Relaxed structures: Pnma Ca2Ge(001) on P41212 SiO2(001)

2 cells of Ca2Ge(001) on 3 of SiO2(001), with [010] along [100]; the film is strained by +2.7% and −2.4% in the plane and −0.2% along its normal. The learned potential PET-MAD placed the film on the substrate, for up to three pairs of terminations. DFT then relaxed up to 6 Å on each side of the interface, with the rest of the substrate held and the rest of the film rigid, and the same atoms of each slab alone.

The interface (40 Ca, 20 Ge, 66 O and 33 Si atoms), relaxed in r2SCAN+rVV10:
159
Lattice="4.9536 0 0 0 14.861 0 0 0 53.76" pbc="T T F"
O 3.043 1.301 6.682
O 3.043 6.255 6.682
O 3.043 11.208 6.682
Si 1.907 0.943 7.607
Si 1.907 5.896 7.607
Si 1.907 10.85 7.607
O 1.261 4.457 7.907
O 1.261 9.41 7.907
O 1.261 14.364 7.907
O 1.221 1.936 8.679
O 1.221 6.889 8.679
O 1.221 11.843 8.679
Si 1.504 3.454 9.154
Si 1.504 8.407 9.154
Si 1.504 13.361 9.154
O 3.039 3.633 9.627
O 3.039 8.587 9.627
O 3.039 13.54 9.627
O 0.56 3.786 10.415
O 0.56 8.74 10.415
O 0.56 13.693 10.415
Si 3.986 3.989 10.882
Si 3.986 8.943 10.882
Si 3.986 13.896 10.882
O 3.769 0.571 11.325
O 3.769 5.525 11.325
O 3.769 10.479 11.325
O 3.651 3.046 12.146
O 3.651 7.999 12.146
O 3.651 12.953 12.146
Si 3.441 1.513 12.596
Si 3.441 6.466 12.596
Si 3.441 11.42 12.596
O 1.908 1.302 13.046
O 1.908 6.256 13.046
O 1.908 11.21 13.046
O 4.385 1.174 13.86
O 4.385 6.128 13.86
O 4.385 11.082 13.86
Si 0.964 0.964 14.31
Si 0.964 5.918 14.31
Si 0.964 10.872 14.31
O 1.174 4.385 14.76
O 1.174 9.338 14.76
O 1.174 14.292 14.76
O 1.302 1.908 15.574
O 1.302 6.862 15.574
O 1.302 11.815 15.574
Si 1.513 3.441 16.024
Si 1.513 8.395 16.024
Si 1.513 13.348 16.024
O 3.046 3.651 16.474
O 3.046 8.605 16.474
O 3.046 13.559 16.474
O 0.569 3.779 17.288
O 0.569 8.733 17.288
O 0.569 13.687 17.288
Si 3.989 3.989 17.738
Si 3.989 8.943 17.738
Si 3.989 13.897 17.738
O 3.779 0.569 18.188
O 3.779 5.523 18.188
O 3.779 10.476 18.188
O 3.651 3.046 19.002
O 3.651 7.999 19.002
O 3.651 12.953 19.002
Si 3.441 1.513 19.451
Si 3.441 6.466 19.451
Si 3.441 11.42 19.451
O 1.862 1.363 19.782
O 1.902 11.2 19.865
O 1.947 6.22 20.011
O 4.324 1.156 20.728
O 4.423 6.112 20.697
O 4.398 11.094 20.721
Si 0.937 0.916 21.013
Si 0.987 10.852 21.15
Si 0.966 5.924 21.272
O 1.142 14.199 21.272
O 1.228 9.336 21.611
O 1.156 4.396 21.81
O 1.284 1.758 22.331
O 1.42 11.837 22.378
O 1.23 6.906 22.537
Si 1.647 13.419 22.586
Si 1.434 3.253 22.922
O 3.189 13.82 22.852
Si 1.484 8.469 22.968
O 2.934 3.36 23.476
O 2.993 8.658 23.475
O 0.72 13.848 23.864
O 0.49 8.979 24.129
Si 4.098 14.299 24.116
O 0.389 3.393 24.174
O 3.999 1.048 24.345
Si 3.874 2.689 24.664
Si 3.988 8.562 24.802
O 4.115 6.981 25.217
O 3.685 13.503 25.429
Ca 0.569 5.231 25.728
Ca 0.646 12.19 25.924
Ge 3.35 10.059 26.671
Ge 3.241 3.358 26.782
Ca 3.277 0.18 26.948
Ca 3.273 7.016 27.244
Ca 0.828 2.439 28.282
Ca 0.868 9.375 28.27
Ge 0.844 14.11 28.512
Ge 0.81 6.375 28.664
Ca 3.332 11.984 29.039
Ca 3.329 4.565 29.485
Ca 3.335 0.759 30.536
Ca 3.355 8.25 30.59
Ge 0.865 2.765 31.274
Ge 0.865 10.195 31.274
Ca 0.866 5.79 31.447
Ca 0.866 13.22 31.447
Ca 3.343 3.433 32.856
Ca 3.343 10.863 32.856
Ge 3.344 6.462 33.03
Ge 3.344 13.892 33.03
Ca 0.867 1 33.773
Ca 0.867 8.431 33.773
Ca 0.87 4.713 35.016
Ca 0.87 12.143 35.016
Ge 3.347 2.747 35.761
Ge 3.347 10.177 35.761
Ca 3.345 7.152 35.933
Ca 3.345 14.582 35.933
Ca 0.869 2.077 37.347
Ca 0.869 9.507 37.347
Ge 0.868 6.479 37.517
Ge 0.868 13.909 37.517
Ca 3.345 4.511 38.266
Ca 3.345 11.941 38.266
Ca 3.341 0.797 39.505
Ca 3.341 8.228 39.505
Ge 0.865 2.765 40.251
Ge 0.865 10.195 40.251
Ca 0.866 5.79 40.425
Ca 0.866 13.22 40.425
Ca 3.343 3.433 41.834
Ca 3.343 10.863 41.834
Ge 3.344 6.462 42.008
Ge 3.344 13.892 42.008
Ca 0.87 0.969 42.749
Ca 0.87 8.4 42.749
Ca 0.868 4.677 43.988
Ca 0.868 12.108 43.988
Ge 3.34 2.796 44.806
Ge 3.34 10.226 44.806
Ca 3.344 7.231 44.88
Ca 3.344 14.661 44.88
Ca 0.863 1.886 46.398
Ge 0.864 6.379 46.385
Ca 0.863 9.317 46.398
Ge 0.864 13.81 46.385
Ca 3.343 4.875 47.091
Ca 3.343 12.306 47.091

The strained slab of Pnma Ca2Ge(001) alone (40 Ca and 20 Ge atoms), relaxed in r2SCAN+rVV10:
60
Lattice="4.9536 0 0 0 14.861 0 0 0 34.56" pbc="T T F"
Ca 0.856 2.86 6.839
Ca 0.856 10.289 6.843
Ge 3.333 4.359 7.53
Ca 3.333 7.315 7.514
Ge 3.333 11.79 7.532
Ca 3.333 14.745 7.512
Ca 0.857 5.209 9.046
Ca 0.857 12.643 9.045
Ge 0.856 0.774 9.11
Ge 0.856 8.202 9.113
Ca 3.334 2.649 9.921
Ca 3.334 10.08 9.923
Ca 3.334 6.384 11.184
Ca 3.334 13.814 11.186
Ge 0.855 4.439 11.916
Ge 0.855 11.869 11.916
Ca 0.856 1.413 12.089
Ca 0.856 8.844 12.089
Ca 3.332 3.77 13.499
Ca 3.332 11.201 13.499
Ge 3.334 0.742 13.672
Ge 3.334 8.172 13.672
Ca 0.857 6.203 14.415
Ca 0.857 13.633 14.415
Ca 0.86 2.49 15.658
Ca 0.86 9.921 15.658
Ge 3.337 4.456 16.404
Ge 3.337 11.887 16.404
Ca 3.335 0.052 16.575
Ca 3.335 7.482 16.575
Ca 0.859 5.126 17.989
Ca 0.859 12.557 17.989
Ge 0.858 0.724 18.16
Ge 0.858 8.155 18.16
Ca 3.335 2.692 18.908
Ca 3.335 10.123 18.908
Ca 3.331 6.406 20.147
Ca 3.331 13.837 20.147
Ge 0.855 4.439 20.894
Ge 0.855 11.869 20.894
Ca 0.856 1.413 21.067
Ca 0.856 8.844 21.067
Ca 3.332 3.77 22.476
Ca 3.332 11.201 22.476
Ge 3.334 0.742 22.65
Ge 3.334 8.172 22.65
Ca 0.86 6.234 23.392
Ca 0.86 13.665 23.392
Ca 0.858 2.526 24.631
Ca 0.858 9.957 24.631
Ge 3.33 4.407 25.448
Ge 3.33 11.838 25.448
Ca 3.334 7.403 25.522
Ca 3.334 14.833 25.522
Ge 0.854 0.824 27.027
Ca 0.853 5.317 27.041
Ge 0.854 8.255 27.027
Ca 0.853 12.747 27.041
Ca 3.333 2.328 27.733
Ca 3.333 9.759 27.733

The interface (40 Ca, 20 Ge, 66 O and 33 Si atoms), relaxed in r2SCAN+rVV10:
159
Lattice="4.9536 0 0 0 14.861 0 0 0 53.76" pbc="T T F"
O 4.165 1.311 6.876
O 4.165 6.264 6.876
O 4.165 11.218 6.876
Si 0.475 0.944 7.621
Si 0.475 5.897 7.621
Si 0.475 10.851 7.621
O 1.103 4.433 7.788
O 1.103 9.387 7.788
O 1.103 14.34 7.788
O 1.343 1.916 8.556
O 1.343 6.87 8.556
O 1.343 11.824 8.556
Si 1.529 3.457 9.006
Si 1.529 8.41 9.006
Si 1.529 13.364 9.006
O 3.064 3.669 9.444
O 3.064 8.622 9.444
O 3.064 13.576 9.444
O 0.587 3.775 10.286
O 0.587 8.728 10.286
O 0.587 13.682 10.286
Si 4 3.99 10.719
Si 4 8.944 10.719
Si 4 13.897 10.719
O 3.791 0.576 11.157
O 3.791 5.529 11.157
O 3.791 10.483 11.157
O 3.651 3.046 11.977
O 3.651 7.999 11.977
O 3.651 12.953 11.977
Si 3.441 1.513 12.426
Si 3.441 6.466 12.426
Si 3.441 11.42 12.426
O 1.908 1.302 12.876
O 1.908 6.256 12.876
O 1.908 11.21 12.876
O 4.385 1.174 13.69
O 4.385 6.128 13.69
O 4.385 11.082 13.69
Si 0.964 0.964 14.14
Si 0.964 5.918 14.14
Si 0.964 10.872 14.14
O 1.174 4.385 14.59
O 1.174 9.338 14.59
O 1.174 14.292 14.59
O 1.302 1.908 15.404
O 1.302 6.862 15.404
O 1.302 11.815 15.404
Si 1.513 3.441 15.854
Si 1.513 8.395 15.854
Si 1.513 13.348 15.854
O 3.046 3.651 16.304
O 3.046 8.605 16.304
O 3.046 13.559 16.304
O 0.569 3.779 17.118
O 0.569 8.733 17.118
O 0.569 13.687 17.118
Si 3.989 3.989 17.568
Si 3.989 8.943 17.568
Si 3.989 13.897 17.568
O 3.779 0.569 18.018
O 3.779 5.523 18.018
O 3.779 10.476 18.018
O 3.651 3.046 18.832
O 3.651 7.999 18.832
O 3.651 12.953 18.832
Si 3.441 1.513 19.282
Si 3.441 6.466 19.282
Si 3.441 11.42 19.282
O 1.87 6.223 19.602
O 1.888 11.229 19.671
O 1.958 1.263 19.86
O 4.443 1.202 20.541
O 4.372 11.049 20.544
O 4.337 6.152 20.565
Si 0.937 5.85 20.854
Si 0.971 10.845 20.939
Si 0.981 0.975 21.126
O 1.036 4.297 21.249
O 1.22 9.278 21.289
O 1.157 14.338 21.703
O 1.392 6.741 22.109
O 1.348 11.738 22.214
O 1.313 1.995 22.382
Si 1.676 8.283 22.459
Si 1.386 3.602 22.663
O 3.247 8.446 22.761
Si 1.525 13.229 22.848
O 2.822 4.134 23.15
O 3.053 13.393 23.312
O 0.298 3.899 23.849
O 0.738 8.524 23.786
Si 4.149 7.928 24.014
O 4.081 6.302 24.138
O 0.559 13.295 24.127
Si 3.822 4.656 24.367
Si 3.981 13.6 24.671
O 3.988 0.34 25.018
Ca 0.48 2.052 25.447
O 3.701 8.654 25.353
Ca 0.684 9.97 25.825
Ge 3.182 3.928 26.486
Ge 3.337 12.121 26.548
Ca 3.266 7.087 26.811
Ca 3.193 0.334 27.055
Ca 0.791 4.805 28.051
Ca 0.839 12.831 28.105
Ge 0.843 8.011 28.366
Ge 0.741 0.982 28.46
Ca 3.317 10.182 28.879
Ca 3.287 2.765 29.287
Ca 3.3 6.544 30.357
Ca 3.332 13.922 30.402
Ge 0.834 4.542 31.087
Ge 0.834 11.972 31.087
Ca 0.835 1.516 31.26
Ca 0.835 8.947 31.26
Ca 3.311 3.873 32.67
Ca 3.311 11.304 32.67
Ge 3.313 0.845 32.843
Ge 3.313 8.275 32.843
Ca 0.836 6.306 33.587
Ca 0.836 13.736 33.587
Ca 0.839 2.593 34.829
Ca 0.839 10.024 34.829
Ge 3.315 4.559 35.575
Ge 3.315 11.99 35.575
Ca 3.313 0.154 35.746
Ca 3.313 7.585 35.746
Ca 0.838 5.229 37.16
Ca 0.838 12.66 37.16
Ge 0.837 0.827 37.331
Ge 0.837 8.258 37.331
Ca 3.313 2.795 38.079
Ca 3.313 10.226 38.079
Ca 3.31 6.509 39.318
Ca 3.31 13.939 39.318
Ge 0.834 4.542 40.065
Ge 0.834 11.972 40.065
Ca 0.835 1.516 40.238
Ca 0.835 8.947 40.238
Ca 3.311 3.873 41.647
Ca 3.311 11.304 41.647
Ge 3.313 0.845 41.821
Ge 3.313 8.275 41.821
Ca 0.839 6.337 42.563
Ca 0.839 13.768 42.563
Ca 0.837 2.629 43.802
Ca 0.837 10.059 43.802
Ge 3.309 4.51 44.619
Ge 3.309 11.941 44.619
Ca 3.313 0.075 44.693
Ca 3.313 7.506 44.693
Ge 0.833 0.927 46.198
Ca 0.832 5.42 46.212
Ge 0.833 8.358 46.198
Ca 0.832 12.85 46.212
Ca 3.311 2.431 46.904
Ca 3.311 9.862 46.904
